Relaxed structures from a DFT study of these cases:
- the reaction La* + N2H4(g) → La(N2H4)* at a top La atom (originally bonded to 9 F) on LaF3(0001)
- the reaction La(N2H4)* + 3 F* → La vacancy + LaF3(N2H4)(g) at a top La atom (originally bonded to 9 F) on LaF3(0001)
- the reaction La* + 3 F* → La vacancy + LaF3(g) at a top La atom (originally bonded to 9 F) on LaF3(0001)
- the reaction La* + 3 F* + N2H4(g) → La vacancy + LaF3(N2H4)(g) at a top La atom (originally bonded to 9 F) on LaF3(0001)
- the etch reaction LaF3(s) + N2H4(g) → LaF3(N2H4)(g) of bulk LaF3 (P-3c1)
- a top La atom (originally bonded to 9 F) carrying 1 N2H4 on LaF3(0001)

They can include metastable forms and reference structures, such as a clean host or a free molecule. Learned potentials proposed many of the starting structures, and made any amorphous part.

A slab (81 F, 4 H, 27 La and 2 N atoms), relaxed in r2SCAN+rVV10 with the first 24 atoms held:
114
Lattice="12.3864 0 0 6.1932 10.727 0 0 0 30" pbc="T T F"
F 9.851 0.834 6.003
F 6.738 0.966 6.004
F 1.99 1.778 6.003
F 3.66 4.408 6.004
F 12.938 4.535 6
F 8.18 5.353 6.004
F 9.845 7.982 6
F 6.738 8.114 6.003
F 14.376 8.937 6
F 10.323 3.577 6.57
F 16.513 7.152 6.57
F 10.322 10.725 6.57
F 0 0 7.025
F 6.193 3.575 7.03
F 12.386 7.151 7.018
La 8.314 2.275 7.205
La 4.007 2.389 7.205
La 12.455 2.486 7.204
La 14.505 5.848 7.205
La 10.198 5.968 7.205
La 6.259 6.062 7.205
La 8.312 9.424 7.204
La 16.392 9.543 7.204
La 12.455 9.638 7.205
F 8.257 0 8.008
F 14.45 3.577 8.006
F 8.258 7.15 8.007
F 2.269 0.896 8.417
F 5.833 1.157 8.419
F 10.475 1.517 8.414
F 8.469 4.473 8.417
F 12.026 4.736 8.41
F 4.279 5.101 8.424
F 14.658 8.05 8.407
F 5.834 8.313 8.412
F 10.473 8.666 8.41
F 8.122 2.125 9.609
F 12.677 2.397 9.609
F 3.969 2.637 9.599
F 14.303 5.715 9.606
F 6.488 5.975 9.608
F 10.181 6.207 9.61
F 8.122 9.277 9.609
F 12.672 9.531 9.606
F 16.363 9.778 9.606
F 4.127 0.004 10.381
F 10.318 3.572 10.387
F 4.132 7.145 10.389
La 2.109 1.222 10.847
La 6.188 1.152 10.848
La 10.279 1.213 10.838
F 6.195 3.58 10.833
La 12.378 4.722 10.835
La 8.298 4.791 10.841
La 6.193 8.296 10.834
La 10.281 8.373 10.835
La 14.495 8.361 10.826
F 0.002 0.001 10.852
La 4.089 4.782 10.852
F 12.386 7.153 10.885
F 14.445 3.584 11.298
F 8.261 7.153 11.292
F 14.447 10.722 11.293
F 4.254 2.145 12.046
F 12.1 2.407 12.066
F 8.403 2.622 12.07
F 10.439 5.691 12.067
F 5.909 5.971 12.069
F 14.625 6.187 12.058
F 16.638 9.282 12.063
F 12.09 9.573 12.062
F 8.425 9.778 12.071
F 10.124 0.902 13.258
F 6.524 1.181 13.283
F 1.907 1.517 13.278
F 3.949 4.493 13.314
F 12.723 4.763 13.267
F 8.097 5.082 13.269
F 10.15 8.048 13.265
F 6.551 8.315 13.254
F 14.278 8.62 13.252
F 10.317 3.568 13.666
F 16.521 7.169 13.659
F 10.313 10.721 13.694
La 14.567 5.996 14.45
La 4.084 2.263 14.518
La 8.372 2.398 14.476
La 12.317 2.488 14.467
La 10.266 5.839 14.469
La 6.119 6.066 14.47
La 16.462 9.435 14.463
La 8.372 9.539 14.473
La 12.309 9.607 14.457
F 12.379 0.004 14.644
F 6.193 3.588 14.664
F 12.38 7.137 14.7
F 14.439 3.608 15.119
F 8.254 7.144 15.092
F 14.451 10.722 15.073
F 2.49 0.806 15.709
F 5.683 0.863 15.712
F 10.393 1.769 15.674
F 8.749 4.408 15.679
F 11.82 4.517 15.689
F 4.174 5.506 15.739
F 14.91 8.013 15.67
F 5.666 8.139 15.667
F 10.383 8.918 15.686
H 4.025 4.005 17.039
N 4.181 3.002 17.085
H 5.73 1.847 17.485
H 3.39 2.558 17.546
N 5.424 2.773 17.764
H 5.283 2.776 18.769

A slab (81 F, 4 H, 27 La and 2 N atoms), relaxed in r2SCAN+rVV10 with the first 24 atoms held:
114
Lattice="12.3864 0 0 6.1932 10.727 0 0 0 30" pbc="T T F"
F 9.851 0.834 6.003
F 6.738 0.966 6.004
F 1.99 1.778 6.003
F 3.66 4.408 6.004
F 12.938 4.535 6
F 8.18 5.353 6.004
F 9.845 7.982 6
F 6.738 8.114 6.003
F 14.376 8.937 6
F 10.323 3.577 6.57
F 16.513 7.152 6.57
F 10.322 10.725 6.57
F 0 0 7.025
F 6.193 3.575 7.03
F 12.386 7.151 7.018
La 8.314 2.275 7.205
La 4.007 2.389 7.205
La 12.455 2.486 7.204
La 14.505 5.848 7.205
La 10.198 5.968 7.205
La 6.259 6.062 7.205
La 8.312 9.424 7.204
La 16.392 9.543 7.204
La 12.455 9.638 7.205
F 8.258 0 8.026
F 2.065 3.577 8.024
F 8.257 7.15 8.023
F 2.287 0.909 8.414
F 5.835 1.135 8.413
F 10.455 1.525 8.409
F 8.486 4.487 8.413
F 12.029 4.716 8.407
F 4.259 5.109 8.42
F 14.675 8.064 8.405
F 5.836 8.291 8.407
F 10.454 8.673 8.407
F 8.078 2.172 9.605
F 12.66 2.339 9.607
F 4.035 2.651 9.598
F 14.26 5.757 9.604
F 6.472 5.916 9.604
F 10.234 6.222 9.611
F 8.081 9.317 9.606
F 12.654 9.475 9.607
F 16.422 9.793 9.605
F 4.126 0.002 10.344
F 10.322 3.575 10.344
F 4.129 7.146 10.354
La 2.112 1.208 10.849
La 6.169 1.159 10.845
La 10.292 1.225 10.834
La 12.366 4.73 10.835
La 4.103 4.791 10.85
La 8.303 4.778 10.838
La 6.178 8.305 10.83
La 14.494 8.349 10.829
La 10.295 8.382 10.837
F 0.002 0.002 10.997
F 6.198 3.583 10.995
F 12.385 7.153 11.02
F 8.253 -0.001 11.267
F 14.446 3.583 11.269
F 8.259 7.154 11.272
F 4.177 2.106 12.043
F 12.106 2.489 12.059
F 8.49 2.58 12.057
F 10.368 5.657 12.064
F 5.914 6.059 12.053
F 14.685 6.139 12.052
F 16.564 9.251 12.055
F 8.489 9.732 12.062
F 12.096 9.653 12.062
F 10.265 0.903 13.255
F 6.469 1.328 13.264
F 1.837 1.4 13.278
F 4.093 4.488 13.308
F 12.666 4.868 13.268
F 8.025 4.963 13.272
F 10.268 8.04 13.264
F 6.482 8.43 13.255
F 14.206 8.511 13.251
F 10.32 3.573 13.673
F 16.512 7.17 13.652
F 10.315 10.721 13.693
La 14.556 6.025 14.445
La 6.089 6.051 14.448
La 4.128 2.254 14.527
La 8.371 2.42 14.461
La 12.295 2.46 14.462
La 10.296 5.833 14.471
La 16.498 9.429 14.458
La 8.363 9.575 14.467
La 12.286 9.588 14.466
F 12.379 -0.001 14.815
F 6.211 3.601 14.894
F 12.379 7.135 14.854
F 14.457 10.72 14.924
F 14.439 3.604 14.997
F 8.248 7.142 14.969
F 2.53 0.838 15.713
F 5.712 0.847 15.673
F 10.346 1.778 15.674
F 8.772 4.432 15.698
F 11.831 4.472 15.692
F 4.134 5.487 15.729
F 14.946 8.044 15.669
F 5.666 8.077 15.674
F 10.331 8.926 15.686
N 4.134 2.976 17.107
H 6.022 3.566 17.074
H 3.549 3.808 17.105
H 3.653 2.229 17.596
N 5.382 3.212 17.775
H 5.267 3.941 18.472

A molecule (3 F, 4 H, 1 La and 2 N atoms), relaxed in r2SCAN+rVV10:
10
pbc="F F F"
La -0.906 -1.252 0.621
F -2.675 -1.682 -0.481
F -0.883 0.461 1.96
F 0.132 -2.986 1.295
N 1.101 0.247 -0.469
N -0.018 1.147 -0.621
H 1.387 -0.045 -1.397
H 1.902 0.688 -0.026
H -0.257 1.474 0.315
H 0.218 1.948 -1.197

A molecule (3 F, 4 H, 1 La and 2 N atoms), relaxed in r2SCAN+rVV10:
10
pbc="F F F"
La 0.228 -0.018 -1.691
F -1.706 -0.867 -1.254
F 1.947 -0.934 -0.769
F 0.413 1.761 -2.847
N -0.096 0.684 0.812
N -0.2 -0.671 1.379
H 0.655 1.132 1.329
H -0.939 1.163 1.112
H -0.955 -1.11 0.853
H 0.653 -1.141 1.075
